Relaxed structures from a DFT study of a regular Si-Si bond near the interface of SiO2 on Si(001)

They can include metastable forms and reference structures, such as a clean host or a free molecule. Learned potentials proposed many of the starting structures, and made any amorphous part.

A reaction's end (FH7O86Si166), relaxed in r2SCAN:
260
Lattice="12.1738 0 0 0 12.1738 0 -0.3008 0.1299 29.8115" pbc="T T T"
O 0.947 8.325 0.001
Si 9.365 11.248 0.126
O 3.772 1.362 0.241
O 5.864 6.431 0.241
Si 2.443 8.949 0.41
O 10.378 10.047 0.496
Si 2.22 0.914 0.556
Si 11.717 7.666 0.643
Si 5.275 1.873 0.658
Si 11.887 3.902 0.725
Si 4.458 5.657 0.666
Si 7.112 10.607 0.651
Si 7.429 6.75 0.769
Si 9.533 3.253 0.865
O 9.923 0.276 1.044
Si 2.302 10.979 1.69
Si 3.459 7.372 1.885
Si 10.895 9.42 1.945
Si 6.091 0.09 1.957
Si 1.103 2.446 1.954
Si 4.853 3.757 1.988
Si 8.411 4.987 2.024
Si 12.085 5.858 1.992
Si 7.207 8.686 2.021
Si 9.663 1.39 2.224
Si 0.499 10.42 3.175
Si 4.153 11.56 3.163
Si 2.945 3.164 3.272
Si 1.721 6.654 3.298
Si 5.303 8.036 3.268
Si 7.801 0.7 3.444
Si 6.637 4.294 3.389
Si 10.231 5.562 3.395
Si 9.052 9.13 3.392
Si 11.573 1.805 3.463
Si 3.54 1.245 4.552
Si 5.984 6.186 4.638
Si 1.097 8.563 4.574
Si 10.868 3.695 4.709
Si 2.367 4.916 4.717
Si 4.733 9.82 4.66
Si 8.442 10.994 4.709
Si 12.116 12.125 4.729
Si 7.2 2.502 4.785
Si 9.644 7.348 4.782
Si 1.776 0.629 6.017
Si 5.327 1.848 6.019
Si 4.195 5.539 6.041
Si 11.505 7.982 6.049
Si 2.912 9.167 5.995
Si 6.585 10.385 6.031
Si 9.055 3.088 6.088
Si 0.523 4.312 6.052
Si 7.786 6.742 6.068
Si 10.263 11.582 6.075
Si 5.976 0.04 7.39
Si 9.663 1.252 7.417
Si 1.136 2.465 7.378
Si 4.771 3.687 7.386
Si 8.42 4.915 7.426
Si -0.073 6.141 7.403
Si 3.559 7.36 7.389
Si 7.195 8.569 7.419
Si 10.867 9.772 7.44
Si 2.347 10.986 7.39
Si 7.815 0.652 8.746
Si 2.952 3.089 8.747
Si 11.49 1.873 8.759
Si 6.591 4.282 8.768
Si 10.266 5.53 8.758
Si 1.749 6.734 8.762
Si 5.38 7.948 8.778
Si 9.03 9.155 8.787
Si 0.524 10.409 8.772
Si 4.163 11.587 8.758
Si -0.083 0.066 10.131
Si 3.555 1.258 10.104
Si 7.226 2.47 10.127
Si 10.893 3.706 10.121
Si 2.368 4.907 10.124
Si 5.98 6.103 10.143
Si 9.632 7.314 10.145
Si 1.119 8.56 10.104
Si 4.777 9.777 10.126
Si 8.424 11.009 10.113
Si 1.74 0.671 11.495
Si 5.385 1.854 11.459
Si 9.057 3.112 11.478
Si 0.564 4.287 11.486
Si 4.165 5.504 11.533
Si 7.81 6.686 11.519
Si 11.474 7.935 11.469
Si 2.943 9.147 11.455
Si 6.602 10.406 11.475
Si 10.25 11.635 11.467
Si 5.99 0.059 12.842
Si 9.673 1.306 12.833
Si -0.037 6.111 12.823
Si 7.183 8.557 12.799
Si 10.826 9.775 12.779
Si 2.328 10.971 12.782
Si 1.181 2.492 12.905
Si 4.804 3.646 12.862
Si 8.443 4.873 12.931
Si 3.527 7.357 12.867
Si 8.986 9.204 14.132
Si 0.495 10.332 14.102
Si 4.136 11.559 14.146
Si 7.824 0.756 14.175
Si 11.49 1.907 14.224
Si 10.355 5.516 14.201
Si 5.37 7.986 14.179
Si 3.048 3.018 14.298
Si 6.577 4.231 14.293
Si 1.732 6.705 14.265
Si 9.721 7.409 15.448
Si 8.367 11.073 15.449
Si -0.103 12.159 15.433
Si 5.977 6.171 15.502
Si 3.59 1.109 15.643
Si 2.503 4.896 15.612
Si 1.048 8.555 15.575
Si 4.772 9.79 15.567
Si 10.921 3.713 15.653
Si 7.151 2.4 15.767
Si 7.945 6.599 16.663
Si 10.276 11.447 16.737
Si 1.774 0.112 16.819
Si 2.828 9.363 16.836
Si 6.441 10.935 16.794
Si 8.889 3.563 16.911
Si 0.683 4.324 16.938
Si 11.248 8.472 16.904
Si 5.54 1.055 17.014
Si 4.305 5.578 17.024
O 8.295 5.075 17.153
O 10.727 9.966 17.276
O 2.321 10.832 17.342
O 0.385 5.788 17.589
H 4.794 4.357 17.735
H 10.03 0.162 17.904
O 7.852 7.637 17.919
O 1.264 0.782 18.214
O 1.051 3.37 18.216
O 3.066 8.431 18.18
O 6.889 10.171 18.193
O 11.349 7.853 18.414
O 9.231 3.117 18.453
Si 4.146 7.306 18.657
Si 11.719 6.351 18.847
Si 7.031 8.684 18.825
O 10.378 5.481 19.018
O 5.539 8.081 18.967
Si 1.596 2.106 19.061
Si 4.616 1.349 19.218
O 3.207 2.197 19.252
Si 9.682 4.156 19.623
O 4.334 12.024 19.818
O 3.728 6.711 20.132
O 5.633 2.134 20.211
O 0.462 6.327 20.158
O 7.831 8.812 20.219
O 0.809 1.981 20.471
O 10.787 3.418 20.505
O 8.424 4.642 20.485
H 2.146 10.993 20.591
O 6.086 5.715 20.816
O 10.603 0.871 21.13
O 8.019 1.487 21.095
H 2.446 7.951 21.096
O 8.703 11.154 21.11
Si 3.478 11.369 21.056
Si 11.553 2.194 21.194
Si 4.708 6.342 21.39
Si 6.562 2.027 21.53
Si 8.127 9.703 21.536
Si 9.123 0.439 21.643
Si 7.277 4.921 21.562
Si 0.567 6.934 21.648
O 4.233 10.067 21.651
O 1.771 8 21.781
O 11.354 7.678 21.999
O 6.728 3.514 22.149
O 3.369 0.299 22.239
O 5.071 7.677 22.214
O 3.985 5.217 22.294
O 6.737 9.803 22.344
O 9.227 9.054 22.505
O 5.879 1.06 22.648
O 0.752 5.664 22.634
Si 5.243 9.24 22.59
O 11.79 2.641 22.73
O 7.774 5.828 22.815
O 3.89 2.654 23.141
Si 4.353 1.112 23.223
O 9.972 4.549 23.194
Si 10.437 8.253 23.182
O 9.06 0.501 23.261
Si 3.859 4.201 23.547
Si 11.004 3.495 23.859
Si 9.001 5.659 23.857
O 9.801 7.04 24.056
Si 1.072 5.295 24.166
O 11.339 9.156 24.187
O 4.964 9.413 24.187
O 2.441 4.468 24.261
O 11.374 0.251 24.41
Si 9.903 0.899 24.572
O 5.032 4.484 24.633
O 4.278 0.461 24.711
O 10.101 2.495 24.75
O -0.101 4.327 24.744
O 1.173 6.662 25.006
O 1.745 11.971 24.986
O 4.794 7.027 25.123
O 8.52 5.164 25.316
Si 5.428 8.481 25.435
O 7.06 8.457 25.547
Si 0.257 12.157 25.591
Si 4.938 5.581 25.819
Si 11.206 9.372 25.797
Si 3.125 12.27 25.793
O 9.183 0.337 25.878
O 9.607 9.375 26.034
O -0.245 10.755 26.275
O 0.34 1.32 26.548
Si 1.144 7.374 26.454
O 2.282 8.524 26.489
O 11.887 8.132 26.605
Si 8.092 9.212 26.552
Si 7.755 4.99 26.708
O 3.683 5.21 26.744
O 6.297 5.668 26.676
O 2.929 1.385 26.765
O 7.5 10.697 26.782
O 3.357 10.997 26.759
O 4.837 8.944 26.876
O 7.512 3.445 27.089
Si 8.341 12.031 27.15
Si 3.347 9.463 27.265
Si 1.568 1.923 27.471
O 7.324 0.978 27.649
O 1.771 3.544 27.649
O 1.395 6.202 27.563
Si 2.493 5.011 27.81
O 8.592 5.738 27.933
O 8.182 8.385 27.934
Si 7.277 2.434 28.351
O 9.346 11.686 28.37
Si 8.706 7.154 28.839
O 1.242 1.203 28.889
O 3.018 9.351 28.851
H 7.566 5.025 28.955
O 5.84 2.322 29.12
H -0.169 4.292 29.136
H 6.029 10.468 29.226
O 8.55 2.679 29.334
F 6.797 4.565 29.303
O 3.188 5.238 29.258
O 10.252 7.394 29.324

A reaction's end (FH7O86Si166), relaxed in r2SCAN:
260
Lattice="12.1738 0 0 0 12.1738 0 -0.3008 0.1299 29.8115" pbc="T T T"
O 0.958 8.316 0.013
Si 9.406 11.27 0.13
O 3.828 1.371 0.222
O 6.069 5.815 0.196
Si 2.451 8.955 0.384
Si 2.274 0.918 0.545
O 10.458 10.095 0.478
Si 5.298 1.911 0.727
Si 11.929 3.905 0.746
Si 4.513 5.487 0.659
Si 7.485 6.57 0.689
Si 11.726 7.664 0.651
Si 7.167 10.597 0.657
Si 9.582 3.285 0.911
O 9.957 0.318 1.024
Si 2.336 10.975 1.687
Si 3.56 7.336 1.777
Si 7.225 8.578 1.911
Si 10.921 9.431 1.931
Si 6.141 0.085 1.956
Si 1.132 2.425 1.961
Si 12.126 5.861 2.001
Si 4.814 3.703 2.117
Si 8.46 4.962 2.072
Si 9.693 1.398 2.232
Si 1.808 6.642 3.242
Si 5.346 8.011 3.224
Si 0.532 10.41 3.173
Si 4.19 11.554 3.156
Si 9.049 9.088 3.329
Si 2.92 3.117 3.352
Si 6.662 4.28 3.418
Si 10.284 5.546 3.419
Si 7.834 0.694 3.452
Si 11.603 1.784 3.471
Si 1.151 8.54 4.542
Si 3.557 1.202 4.586
Si 6.009 6.181 4.639
Si 4.769 9.794 4.63
Si 10.904 3.675 4.723
Si 2.381 4.922 4.728
Si 8.459 10.956 4.676
Si -0.032 12.103 4.734
Si 7.227 2.485 4.804
Si 9.673 7.347 4.768
Si 1.792 0.599 6.038
Si 5.35 1.83 6.031
Si 4.221 5.529 6.042
Si 11.544 7.971 6.024
Si 2.948 9.151 5.978
Si 6.609 10.366 6.016
Si 9.083 3.073 6.097
Si 0.546 4.31 6.066
Si 7.816 6.737 6.061
Si 10.276 11.552 6.056
Si 9.684 1.225 7.409
Si 1.161 2.453 7.381
Si 4.791 3.676 7.387
Si 8.442 4.907 7.423
Si -0.059 6.138 7.404
Si 3.582 7.351 7.386
Si 7.219 8.558 7.415
Si 10.897 9.753 7.427
Si 2.372 10.956 7.394
Si 6 12.19 7.388
Si 7.835 0.635 8.744
Si 11.508 1.857 8.753
Si 2.973 3.077 8.75
Si 6.612 4.273 8.766
Si 10.282 5.525 8.759
Si 1.767 6.727 8.758
Si 5.402 7.938 8.775
Si 9.056 9.143 8.778
Si 0.544 10.39 8.771
Si 4.186 11.57 8.758
Si -0.062 0.052 10.127
Si 3.575 1.244 10.101
Si 7.243 2.458 10.121
Si 10.907 3.693 10.114
Si 2.383 4.898 10.121
Si 5.997 6.093 10.141
Si 9.647 7.306 10.146
Si 1.134 8.546 10.106
Si 4.797 9.763 10.127
Si 8.446 10.994 10.11
Si 1.757 0.661 11.492
Si 5.403 1.845 11.456
Si 9.071 3.103 11.475
Si 0.576 4.277 11.481
Si 4.179 5.496 11.529
Si 7.823 6.679 11.518
Si 11.488 7.925 11.47
Si 2.959 9.136 11.454
Si 6.621 10.394 11.473
Si 10.269 11.625 11.465
Si 9.688 1.297 12.83
Si -0.026 6.101 12.822
Si 7.196 8.548 12.801
Si 10.839 9.767 12.779
Si 2.341 10.96 12.779
Si 6.005 12.223 12.838
Si 1.194 2.484 12.9
Si 4.815 3.638 12.858
Si 8.453 4.865 12.928
Si 3.54 7.347 12.867
Si 8.998 9.197 14.133
Si 0.506 10.325 14.1
Si 4.148 11.552 14.142
Si 7.838 0.747 14.171
Si 11.503 1.904 14.221
Si 10.362 5.512 14.199
Si 5.38 7.979 14.18
Si 3.057 3.013 14.294
Si 6.585 4.227 14.289
Si 1.743 6.696 14.264
Si 8.376 11.067 15.45
Si -0.095 12.154 15.428
Si 5.983 6.164 15.505
Si 9.727 7.402 15.452
Si 3.594 1.103 15.636
Si 10.928 3.712 15.649
Si 2.511 4.889 15.614
Si 1.055 8.547 15.571
Si 4.781 9.784 15.565
Si 7.159 2.394 15.756
Si 7.949 6.591 16.668
Si 10.286 11.441 16.735
Si 1.777 0.109 16.818
Si 2.832 9.36 16.83
Si 6.448 10.929 16.793
Si 8.895 3.553 16.901
Si 0.686 4.325 16.938
Si 11.257 8.465 16.904
Si 5.545 1.053 17.001
Si 4.309 5.574 17.031
O 8.299 5.064 17.15
O 10.74 9.961 17.276
O 2.326 10.829 17.338
O 0.411 5.788 17.605
H 4.799 4.355 17.743
H 10.043 0.157 17.902
O 7.85 7.623 17.93
O 1.259 0.771 18.215
O 1.035 3.36 18.212
O 3.064 8.432 18.176
O 6.896 10.163 18.191
O 9.236 3.102 18.442
O 11.355 7.847 18.416
Si 4.14 7.308 18.662
Si 7.029 8.678 18.828
Si 11.721 6.345 18.85
O 10.383 5.465 18.993
O 5.534 8.083 18.973
Si 1.58 2.099 19.06
Si 4.61 1.362 19.194
O 3.192 2.195 19.247
Si 9.671 4.154 19.606
O 4.344 12.031 19.792
O 3.707 6.733 20.143
O 5.622 2.161 20.18
O 0.43 6.32 20.184
O 7.823 8.809 20.227
O 8.398 4.66 20.437
O 0.782 1.984 20.466
O 10.752 3.421 20.522
H 2.143 11.01 20.556
O 6.059 5.732 20.807
Si 3.466 11.407 21.029
O 10.584 0.869 21.142
O 8 1.478 21.056
H 2.39 7.955 21.119
O 8.711 11.147 21.122
Si 11.529 2.195 21.197
Si 4.695 6.376 21.398
Si 6.554 2.043 21.495
Si 7.265 4.938 21.529
Si 8.122 9.701 21.542
Si 9.099 0.444 21.643
Si 0.532 6.91 21.68
O 4.212 10.124 21.679
O 1.718 7.999 21.809
O 6.733 3.525 22.12
O 11.309 7.616 22.066
O 3.334 0.381 22.169
O 5.06 7.721 22.207
O 3.981 5.275 22.335
O 6.727 9.834 22.34
O 9.202 9.037 22.523
O 5.857 1.081 22.61
O 0.758 5.631 22.647
Si 5.233 9.281 22.587
O 11.758 2.633 22.738
O 7.77 5.85 22.771
O 3.906 2.712 23.136
Si 4.329 1.16 23.169
O 9.965 4.579 23.208
Si 10.389 8.225 23.23
O 8.99 0.537 23.259
Si 3.867 4.249 23.58
Si 10.975 3.498 23.861
Si 8.944 5.65 23.869
O 9.721 7.041 24.123
Si 1.054 5.271 24.186
O 11.295 9.137 24.224
O 4.964 9.452 24.189
O 2.448 4.488 24.302
O 11.245 0.236 24.472
O 4.225 0.483 24.643
Si 9.797 0.934 24.593
O 5.04 4.534 24.67
O 10.049 2.522 24.751
O -0.105 4.286 24.755
O 1.655 12.062 24.904
O 1.093 6.636 25.032
O 4.785 7.073 25.153
O 8.369 5.097 25.266
Si 5.416 8.528 25.438
O 7.032 8.517 25.634
Si 0.194 12.178 25.596
Si 3.046 0.153 25.7
Si 11.179 9.383 25.83
O 9.011 0.445 25.892
Si 4.939 5.628 25.86
O 9.582 9.453 26.077
O -0.225 10.751 26.285
O 2.231 8.523 26.419
Si 1.092 7.365 26.468
O 0.29 1.323 26.574
O 11.846 8.137 26.645
Si 8.081 9.272 26.632
O 3.252 11.032 26.639
O 2.887 1.425 26.696
Si 7.739 5.068 26.748
O 6.276 5.76 26.747
O 3.67 5.253 26.764
O 4.758 9.026 26.865
O 7.449 10.748 26.857
O 7.432 3.553 27.2
Si 3.218 9.528 27.193
Si 8.268 12.101 27.21
Si 1.542 1.941 27.453
O 1.731 3.563 27.608
O 1.4 6.229 27.601
O 7.263 1.039 27.789
Si 2.478 5.008 27.819
O 8.736 5.864 27.751
O 8.197 8.455 28.015
H 5.299 8.578 28.26
Si 7.278 2.523 28.43
O 9.339 11.747 28.368
Si 8.741 7.13 28.798
O 2.89 9.462 28.769
O 1.288 1.216 28.881
H -0.143 4.276 29.15
F 5.376 8.29 29.165
H 6.104 10.645 29.2
O 5.89 2.613 29.272
O 3.179 5.126 29.275
O 10.269 7.402 29.335
O 8.563 2.81 29.361

A reaction's end (FH7O86Si166), relaxed in r2SCAN:
260
Lattice="12.1738 0 0 0 12.1738 0 -0.3008 0.1299 29.8115" pbc="T T T"
O 1.19 8.366 0.003
Si 9.344 11.241 0.126
O 3.806 1.379 0.165
H 9.111 7.112 0.238
O 5.636 5.892 0.309
O 10.361 10.011 0.391
Si 2.256 0.926 0.516
Si 11.965 7.665 0.528
Si 2.638 9.007 0.459
Si 7.06 6.631 0.616
Si 7.083 10.571 0.623
Si 5.273 1.917 0.681
Si 11.897 3.889 0.733
Si 4.149 5.437 0.798
Si 9.546 3.228 0.879
O 9.912 0.195 1.129
Si 2.341 11.009 1.703
Si 10.914 9.355 1.81
Si 6.09 0.085 1.923
Si 1.084 2.401 1.95
Si 8.315 4.973 1.855
Si 3.453 7.343 1.945
Si 7.115 8.588 1.932
Si 12.088 5.87 1.96
Si 4.705 3.641 2.136
Si 9.647 1.362 2.254
Si 0.477 10.394 3.12
Si 4.162 11.574 3.175
Si 6.595 4.289 3.344
Si 10.154 5.567 3.276
Si 1.684 6.649 3.328
Si 5.288 7.992 3.303
Si 9.03 9.046 3.262
Si 7.772 0.68 3.441
Si 2.839 3.067 3.387
Si 11.558 1.773 3.466
Si 3.503 1.183 4.625
Si 10.822 3.703 4.641
Si 1.058 8.561 4.57
Si 8.419 10.923 4.631
Si 2.321 4.9 4.743
Si 5.968 6.149 4.652
Si 9.606 7.318 4.727
Si 4.71 9.803 4.655
Si 12.093 12.078 4.71
Si 7.166 2.498 4.759
Si 1.728 0.567 6.045
Si 5.309 1.838 6.027
Si 0.458 4.304 6.038
Si 4.169 5.509 6.046
Si 11.458 7.959 6.021
Si 2.882 9.151 5.988
Si 6.576 10.353 6.005
Si 10.223 11.533 6.03
Si 9.03 3.075 6.053
Si 7.773 6.718 6.057
Si 9.634 1.22 7.372
Si 1.089 2.443 7.359
Si 4.744 3.666 7.396
Si 8.402 4.891 7.413
Si 12.058 6.129 7.394
Si 3.532 7.341 7.38
Si 7.173 8.543 7.409
Si 10.828 9.742 7.423
Si 2.315 10.942 7.413
Si 5.969 12.187 7.372
Si 7.799 0.631 8.731
Si 11.45 1.842 8.74
Si 2.911 3.065 8.735
Si 1.717 6.712 8.749
Si 4.149 11.564 8.747
Si 6.572 4.264 8.764
Si 10.236 5.511 8.758
Si 5.356 7.928 8.769
Si 9.002 9.132 8.783
Si 0.483 10.369 8.772
Si 3.53 1.236 10.091
Si 7.208 2.449 10.117
Si 10.865 3.679 10.111
Si 2.338 4.885 10.114
Si 5.959 6.085 10.138
Si 9.605 7.294 10.146
Si 1.089 8.53 10.105
Si 4.759 9.757 10.121
Si 8.404 10.99 10.106
Si 12.061 12.214 10.12
Si 5.363 1.836 11.447
Si 2.92 9.128 11.447
Si 1.714 0.648 11.482
Si 9.034 3.092 11.476
Si 0.537 4.262 11.48
Si 4.14 5.483 11.523
Si 7.785 6.669 11.52
Si 11.448 7.909 11.473
Si 6.582 10.387 11.473
Si 10.228 11.612 11.465
Si 9.655 1.285 12.829
Si -0.059 6.085 12.826
Si 7.165 8.54 12.802
Si 10.81 9.755 12.782
Si 2.306 10.953 12.774
Si 5.968 12.217 12.837
Si 1.161 2.47 12.9
Si 4.787 3.627 12.855
Si 8.421 4.855 12.931
Si 3.508 7.338 12.859
Si 8.971 9.183 14.135
Si 0.48 10.315 14.105
Si 4.113 11.543 14.141
Si 7.806 0.742 14.17
Si 11.471 1.884 14.223
Si 10.333 5.495 14.206
Si 5.348 7.969 14.178
Si 3.033 2.998 14.291
Si 6.555 4.218 14.295
Si 1.717 6.686 14.261
Si 8.351 11.058 15.443
Si -0.116 12.141 15.441
Si 5.957 6.159 15.509
Si 9.709 7.391 15.457
Si 3.573 1.092 15.642
Si 2.5 4.88 15.606
Si 1.039 8.538 15.575
Si 4.749 9.774 15.563
Si 10.902 3.69 15.653
Si 7.138 2.388 15.766
Si 7.927 6.59 16.669
Si 10.258 11.427 16.738
Si 1.763 0.095 16.831
Si 6.42 10.927 16.777
Si 8.873 3.552 16.921
Si 0.676 4.303 16.918
Si 11.243 8.456 16.909
Si 2.816 9.341 16.851
Si 5.526 1.045 17.01
Si 4.292 5.564 17.044
O 8.273 5.063 17.154
O 10.707 9.945 17.278
O 2.307 10.811 17.353
O 0.374 5.776 17.548
H 4.788 4.335 17.735
H 10.008 0.141 17.905
O 7.831 7.63 17.924
O 1.268 0.772 18.227
O 1.052 3.361 18.203
O 3.059 8.408 18.195
O 6.864 10.168 18.176
O 11.377 7.843 18.419
O 9.215 3.118 18.467
Si 4.141 7.29 18.693
Si 11.734 6.329 18.827
Si 7.017 8.69 18.823
O 10.38 5.477 18.988
O 5.53 8.081 18.989
Si 1.601 2.106 19.061
Si 4.628 1.358 19.224
O 3.214 2.198 19.248
Si 9.683 4.167 19.623
O 4.362 12.039 19.845
O 0.498 6.254 20.123
O 5.647 2.164 20.2
O 3.74 6.712 20.186
O 7.836 8.86 20.2
O 0.819 2.003 20.474
O 10.793 3.439 20.505
O 8.441 4.678 20.494
H 2.197 10.997 20.66
O 6.111 5.761 20.837
O 8.042 1.527 21.075
H 2.44 7.979 21.074
O 8.727 11.198 21.14
Si 3.519 11.418 21.112
O 10.626 0.907 21.176
Si 11.573 2.232 21.209
Si 4.743 6.379 21.443
Si 6.585 2.062 21.515
Si 8.173 9.728 21.522
Si 7.3 4.957 21.577
Si 0.6 6.89 21.603
Si 9.135 0.489 21.668
O 1.707 8.06 21.692
O 4.298 10.161 21.77
O 11.334 7.514 21.97
O 6.746 3.544 22.146
O 3.389 0.404 22.239
O 5.088 7.734 22.237
O 4.08 5.272 22.412
O 9.31 9.048 22.418
O 6.813 9.807 22.381
O 5.916 1.088 22.634
O 0.913 5.654 22.602
O 11.825 2.712 22.734
Si 5.314 9.279 22.652
O 7.788 5.858 22.835
Si 10.479 8.222 23.127
Si 4.403 1.161 23.239
O 3.981 2.713 23.231
O 9.996 4.614 23.221
O 9.039 0.599 23.285
Si 3.944 4.253 23.666
Si 11.049 3.571 23.866
Si 9.002 5.701 23.898
O 11.466 9.138 24.04
O 9.791 7.097 24.083
Si 1.158 5.346 24.163
O 5.091 9.42 24.256
O 11.348 0.286 24.392
O 2.51 4.505 24.356
Si 9.901 0.984 24.59
O 4.338 0.463 24.708
O -0.05 4.416 24.732
O 10.164 2.569 24.77
O 5.078 4.515 24.797
O 1.784 12.056 24.898
O 1.27 6.743 24.953
O 4.871 7.054 25.243
O 8.493 5.194 25.34
Si 5.535 8.503 25.523
Si 0.294 12.195 25.515
Si 11.281 9.423 25.635
O 7.164 8.456 25.679
O 9.671 9.573 25.742
Si 3.149 0.119 25.757
O 9.156 0.489 25.915
Si 5.003 5.622 25.981
O -0.137 10.764 26.166
Si 1.166 7.414 26.422
O 0.353 1.324 26.511
O 11.905 8.179 26.479
Si 8.276 9.304 26.51
O 2.326 8.53 26.595
O 2.949 1.398 26.74
O 3.335 11.013 26.72
Si 7.86 5.121 26.821
O 6.369 5.733 26.822
O 7.582 10.742 26.799
O 3.753 5.274 26.94
O 4.908 9.024 26.921
Si 8.318 12.135 27.17
O 7.583 3.593 27.26
Si 3.409 9.505 27.296
Si 1.574 1.928 27.428
O 1.732 3.549 27.545
O 1.349 6.199 27.496
O 7.233 1.05 27.659
Si 2.42 5.008 27.819
O 8.877 5.89 27.846
O 8.758 8.564 27.858
Si 7.3 2.49 28.397
O 9.313 11.84 28.408
Si 9.282 7.26 28.643
O 1.258 1.225 28.859
F 6.883 7.295 28.905
O 3.196 9.445 28.904
O 10.872 7.375 28.956
H -0.171 4.236 29.133
O 5.908 2.609 29.246
H 6.02 10.494 29.175
O 8.58 2.618 29.372
O 2.862 5.117 29.377
